Relaxed crystal structures

InGa31O48 (P1), relaxed in r2SCANh:
{"group": "P1", "cell": {"a": 10.237, "b": 10.216, "c": 10.273, "alpha": 120.12, "beta": 88.43, "gamma": 60.21}, "sites": [["In", "1a", 0.1855, 0.8957, 0.941], ["Ga", "1a", 0.8159, 0.1095, 0.066], ["Ga", "1a", 0.3199, 0.1411, 0.0682], ["Ga", "1a", 0.6791, 0.8623, 0.9318], ["Ga", "1a", 0.4333, 0.3594, 0.1809], ["Ga", "1a", 0.5732, 0.6348, 0.8183], ["Ga", "1a", 0.5651, 0.1114, 0.3185], ["Ga", "1a", 0.4363, 0.8881, 0.6786], ["Ga", "1a", 0.6807, 0.8914, 0.4336], ["Ga", "1a", 0.3197, 0.1111, 0.5681], ["Ga", "1a", 0.8196, 0.1372, 0.5669], ["Ga", "1a", 0.1809, 0.8612, 0.4342], ["Ga", "1a", 0.9338, 0.3587, 0.6805], ["Ga", "1a", 0.0661, 0.6404, 0.3195], ["Ga", "1a", 0.0656, 0.115, 0.8177], ["Ga", "1a", 0.9317, 0.8878, 0.1817], ["Ga", "1a", 0.1799, 0.3919, 0.934], ["Ga", "1a", 0.8182, 0.6101, 0.0674], ["Ga", "1a", 0.3199, 0.6354, 0.0712], ["Ga", "1a", 0.6807, 0.3623, 0.9343], ["Ga", "1a", 0.4322, 0.8589, 0.1822], ["Ga", "1a", 0.5679, 0.14, 0.8189], ["Ga", "1a", 0.5671, 0.6121, 0.3205], ["Ga", "1a", 0.4346, 0.3872, 0.6809], ["Ga", "1a", 0.6808, 0.3895, 0.4325], ["Ga", "1a", 0.3216, 0.6066, 0.5641], ["Ga", "1a", 0.8198, 0.6375, 0.5664], ["Ga", "1a", 0.181, 0.3622, 0.4349], ["Ga", "1a", 0.9336, 0.8585, 0.6792], ["Ga", "1a", 0.0647, 0.1434, 0.3257], ["Ga", "1a", 0.065, 0.6122, 0.82], ["Ga", "1a", 0.931, 0.3898, 0.1808], ["O", "1a", 0.4769, 0.649, 0.5233], ["O", "1a", 0.0219, 0.3539, 0.9761], ["O", "1a", 0.5231, 0.1015, 0.976], ["O", "1a", 0.4717, 0.8982, 0.0228], ["O", "1a", 0.2753, 0.0136, 0.878], ["O", "1a", 0.722, 0.9988, 0.1198], ["O", "1a", 0.2261, 0.3952, 0.1194], ["O", "1a", 0.7723, 0.6057, 0.8803], ["O", "1a", 0.3781, 0.2481, 0.2725], ["O", "1a", 0.6205, 0.7515, 0.7265], ["O", "1a", 0.6179, 0.8557, 0.2268], ["O", "1a", 0.3814, 0.1489, 0.7721], ["O", "1a", 0.9749, 0.6486, 0.0248], ["O", "1a", 0.5248, 0.3484, 0.4713], ["O", "1a", 0.0239, 0.1009, 0.4785], ["O", "1a", 0.9755, 0.8982, 0.5233], ["O", "1a", 0.773, 0.0021, 0.3806], ["O", "1a", 0.2267, 0.9993, 0.6188], ["O", "1a", 0.7305, 0.3913, 0.6168], ["O", "1a", 0.2734, 0.6038, 0.3802], ["O", "1a", 0.8792, 0.2492, 0.7736], ["O", "1a", 0.118, 0.7506, 0.2283], ["O", "1a", 0.1201, 0.854, 0.721], ["O", "1a", 0.8815, 0.1448, 0.2733], ["O", "1a", 0.4769, 0.1493, 0.5233], ["O", "1a", 0.0128, 0.8545, 0.9813], ["O", "1a", 0.5238, 0.6005, 0.9769], ["O", "1a", 0.4768, 0.3973, 0.0238], ["O", "1a", 0.2717, 0.5066, 0.8826], ["O", "1a", 0.7241, 0.5018, 0.1209], ["O", "1a", 0.2286, 0.8922, 0.1365], ["O", "1a", 0.7714, 0.1042, 0.879], ["O", "1a", 0.3821, 0.745, 0.2758], ["O", "1a", 0.62, 0.2515, 0.7266], ["O", "1a", 0.6192, 0.3548, 0.2261], ["O", "1a", 0.3956, 0.6295, 0.7622], ["O", "1a", 0.9643, 0.1595, 0.0223], ["O", "1a", 0.5241, 0.8523, 0.4771], ["O", "1a", 0.0245, 0.5984, 0.4743], ["O", "1a", 0.9769, 0.3983, 0.5237], ["O", "1a", 0.773, 0.5024, 0.3809], ["O", "1a", 0.2267, 0.499, 0.6208], ["O", "1a", 0.7273, 0.8936, 0.6184], ["O", "1a", 0.2736, 0.1077, 0.3836], ["O", "1a", 0.8804, 0.7469, 0.7717], ["O", "1a", 0.1189, 0.2449, 0.221], ["O", "1a", 0.1183, 0.3569, 0.7275], ["O", "1a", 0.8798, 0.6452, 0.2739]]}
